Relaxed structures: F-43m CdSe(110) on Fd-3m Gd2Ti2O7(110)

3 cells of CdSe(110) on 1 of Gd2Ti2O7(110), with [1-1-2] along [1-10]; the film is strained by −4.3% and −4.3% in the plane and +4.6% along its normal. The learned potential PET-MAD placed the film on the substrate, for up to three pairs of terminations. DFT then relaxed up to 6 Å on each side of the interface, with the rest of the substrate held and the rest of the film rigid, and the same atoms of each slab alone.

The interface (33 Cd, 24 Gd, 84 O, 33 Se and 24 Ti atoms), relaxed in r2SCAN+rVV10:
198
Lattice="7.1646 0 0 0 10.1322 0 0 0 60.48" pbc="T T F"
O 2.019 7.668 7.015
O 5.14 7.67 7.013
Gd 7.162 9.117 7.339
Ti 3.579 8.652 7.364
O 2.165 0.037 7.546
O 5.001 0.038 7.546
O 0.003 0.844 8.678
O -0.001 4.925 8.891
Ti 1.88 1.105 9.044
Ti 5.284 1.106 9.043
O 3.583 1.971 8.953
O 3.581 5.237 8.96
Gd 1.806 6.44 8.988
Gd 5.359 6.439 8.987
O 7.163 7.857 9.021
O 3.582 8.11 9.078
O 1.452 2.629 10.268
O 5.713 2.629 10.265
Ti 0 3.934 10.444
Gd 3.585 3.728 10.462
O 2.018 10.125 10.477
O 5.145 10.126 10.476
Ti 3.584 8.808 10.934
Gd 0.002 8.747 10.966
O 1.447 5.11 11.081
O 5.716 5.109 11.078
O 2.129 7.631 11.123
O 5.037 7.632 11.124
Gd 1.729 1.419 12.537
Gd 5.431 1.415 12.541
O 3.581 2.607 12.465
O 7.163 3.006 12.527
O 3.583 9.737 12.528
O 7.163 0.065 12.585
O 3.585 5.589 12.59
Ti 1.809 6.254 12.553
Ti 5.376 6.258 12.554
O 0 7.163 12.567
O 1.461 5.066 13.987
O 5.704 5.066 13.987
O 2.122 7.599 13.987
O 5.043 7.599 13.987
Ti 0 3.8 14.317
Gd 3.582 3.8 14.317
Gd 0 8.866 14.317
Ti 3.582 8.866 14.317
O 2.122 0 14.648
O 5.043 0 14.648
O 1.461 2.533 14.648
O 5.704 2.533 14.648
O 0 0.468 16.108
Ti 1.791 1.266 16.108
Ti 5.373 1.266 16.108
O 3.582 2.066 16.108
O 0 4.598 16.108
O 3.582 5.066 16.108
Gd 1.791 6.333 16.108
Gd 5.373 6.333 16.108
O 0 7.599 16.108
O 3.582 8.067 16.108
O 2.122 0 17.569
O 5.043 0 17.569
O 1.461 2.533 17.569
O 5.704 2.533 17.569
Ti 0 3.8 17.899
Gd 3.582 3.8 17.899
Gd 0 8.866 17.899
Ti 3.582 8.866 17.899
O 1.461 5.066 18.23
O 5.704 5.066 18.23
O 2.122 7.599 18.23
O 5.043 7.599 18.23
O 0 0 19.691
Gd 1.791 1.266 19.691
Gd 5.373 1.266 19.691
O 3.582 2.533 19.691
O 0 3.001 19.691
O 3.582 5.534 19.691
Ti 1.791 6.333 19.691
Ti 5.373 6.333 19.691
O 0 7.132 19.691
O 3.582 9.665 19.691
O 1.461 5.066 21.151
O 5.704 5.066 21.151
O 2.122 7.599 21.151
O 5.043 7.599 21.151
Ti 0 3.8 21.482
Gd 3.582 3.8 21.482
Gd 0 8.866 21.482
Ti 3.582 8.866 21.482
O 2.122 0 21.812
O 5.043 0 21.812
O 1.461 2.533 21.812
O 5.704 2.533 21.812
O 7.161 0.523 23.231
Ti 1.779 1.198 23.247
Ti 5.373 1.198 23.25
O 3.577 2.061 23.253
O 7.119 4.641 23.281
O 3.603 5.104 23.257
Gd 5.344 6.447 23.254
Gd 1.874 6.49 23.291
O 0.006 7.673 23.341
O 3.608 8.089 23.27
O 2.117 0.033 24.737
O 5.024 0.023 24.714
O 1.443 2.548 24.681
O 5.69 2.555 24.709
Gd 3.557 3.66 24.914
Ti 7.162 3.728 24.903
O 1.581 5.066 25.278
Gd 0.009 8.819 25.323
Ti 3.573 9.012 25.33
O 5.634 5.049 25.449
O 2.152 7.673 25.461
O 5.057 7.673 25.557
O 0.026 3.033 26.718
Ti 1.753 6.169 26.721
Ti 5.484 6.259 26.789
O 7.117 0.141 26.9
Gd 1.757 1.335 26.881
Gd 5.346 1.379 26.87
O 3.499 2.82 26.923
O 0.052 7.048 26.858
O 3.57 9.952 26.914
O 3.618 5.969 27.196
O 1.406 4.958 28.031
Ti 7.16 3.618 28.434
O 5.78 5.3 28.502
O 5.577 2.746 28.703
Gd 3.684 4.143 28.685
O 1.248 2.367 28.91
Se 6.582 8.691 30.361
Cd 6.637 6.131 30.488
Se 3.836 1.592 30.748
Se 1.773 4.943 30.949
Cd 1.401 2.281 31.154
Cd 4.282 9.258 31.312
Se 5.346 5.133 32.752
Cd 4.906 2.55 32.9
Cd 0.209 9 32.855
Se 2.738 8.337 33.127
Se 0.125 1.482 33.192
Cd 2.824 5.713 33.19
Se 3.961 1.695 35.232
Cd 6.203 5.726 35.198
Se 6.365 8.338 35.225
Cd 1.451 2.347 35.26
Se 1.546 4.956 35.314
Cd 3.907 9.221 35.32
Se 0.372 1.615 37.515
Cd 5.049 2.389 37.516
Se 5.148 4.992 37.515
Cd 2.661 5.767 37.516
Se 2.76 8.37 37.515
Cd 0.273 9.144 37.516
Se 3.954 1.615 39.774
Cd 1.467 2.389 39.775
Se 1.566 4.992 39.774
Cd 6.244 5.767 39.775
Se 6.342 8.37 39.774
Cd 3.855 9.144 39.775
Se 0.372 1.615 42.034
Cd 5.049 2.389 42.035
Se 5.148 4.992 42.034
Cd 2.661 5.767 42.035
Se 2.76 8.37 42.034
Cd 0.273 9.144 42.035
Se 3.954 1.615 44.293
Cd 1.467 2.389 44.294
Se 1.566 4.992 44.293
Cd 6.244 5.767 44.294
Se 6.342 8.37 44.293
Cd 3.855 9.144 44.294
Se 0.372 1.615 46.553
Cd 5.049 2.389 46.554
Se 5.148 4.992 46.553
Cd 2.661 5.767 46.554
Se 2.76 8.37 46.553
Cd 0.273 9.144 46.554
Cd 1.515 2.419 48.751
Cd 6.292 5.796 48.751
Cd 3.903 9.174 48.751
Se 4.004 1.647 48.856
Se 1.616 5.024 48.856
Se 6.392 8.401 48.856
Se 0.369 1.613 50.972
Se 5.145 4.991 50.972
Se 2.757 8.368 50.972
Cd 5.042 2.384 51.209
Cd 2.653 5.761 51.209
Cd 0.265 9.139 51.209
Cd 1.866 2.666 52.766
Cd 6.642 6.043 52.766
Cd 4.254 9.42 52.766
Se 4.111 1.72 53.555
Se 1.722 5.098 53.555
Se 6.499 8.475 53.555

The strained slab of F-43m CdSe(110) alone (33 Cd and 33 Se atoms), relaxed in r2SCAN+rVV10:
66
Lattice="7.1646 0 0 0 10.1322 0 0 0 38.4" pbc="T T F"
Se 4.128 1.728 7.681
Se 1.74 5.106 7.681
Se 6.517 8.483 7.681
Cd 1.881 2.671 8.464
Cd 6.657 6.049 8.464
Cd 4.269 9.426 8.464
Cd 5.062 2.397 10.022
Cd 2.674 5.775 10.022
Cd 0.285 9.152 10.022
Se 0.389 1.626 10.263
Se 5.165 5.003 10.263
Se 2.777 8.381 10.263
Se 4.024 1.662 12.377
Se 1.636 5.039 12.377
Se 6.412 8.417 12.377
Cd 1.536 2.433 12.483
Cd 6.312 5.811 12.483
Cd 3.924 9.188 12.483
Se 0.387 1.633 14.68
Cd 5.065 2.407 14.681
Se 5.163 5.01 14.68
Cd 2.676 5.784 14.681
Se 2.775 8.387 14.68
Cd 0.288 9.162 14.681
Se 3.969 1.633 16.939
Cd 1.482 2.407 16.94
Se 1.581 5.01 16.939
Cd 6.259 5.784 16.94
Se 6.357 8.387 16.939
Cd 3.871 9.162 16.94
Se 0.387 1.633 19.199
Cd 5.065 2.407 19.2
Se 5.163 5.01 19.199
Cd 2.676 5.784 19.2
Se 2.775 8.387 19.199
Cd 0.288 9.162 19.2
Se 3.969 1.633 21.458
Cd 1.482 2.407 21.459
Se 1.581 5.01 21.458
Cd 6.259 5.784 21.459
Se 6.357 8.387 21.458
Cd 3.871 9.162 21.459
Se 0.387 1.633 23.718
Cd 5.065 2.407 23.719
Se 5.163 5.01 23.718
Cd 2.676 5.784 23.719
Se 2.775 8.387 23.718
Cd 0.288 9.162 23.719
Cd 1.53 2.436 25.916
Cd 6.307 5.814 25.916
Cd 3.919 9.191 25.916
Se 4.019 1.664 26.021
Se 1.631 5.041 26.021
Se 6.408 8.419 26.021
Se 0.384 1.631 28.137
Se 5.161 5.008 28.137
Se 2.772 8.386 28.137
Cd 5.057 2.401 28.374
Cd 2.669 5.779 28.374
Cd 0.281 9.156 28.374
Cd 1.881 2.683 29.931
Cd 6.657 6.06 29.931
Cd 4.269 9.438 29.931
Se 4.126 1.738 30.719
Se 1.738 5.115 30.719
Se 6.514 8.492 30.719
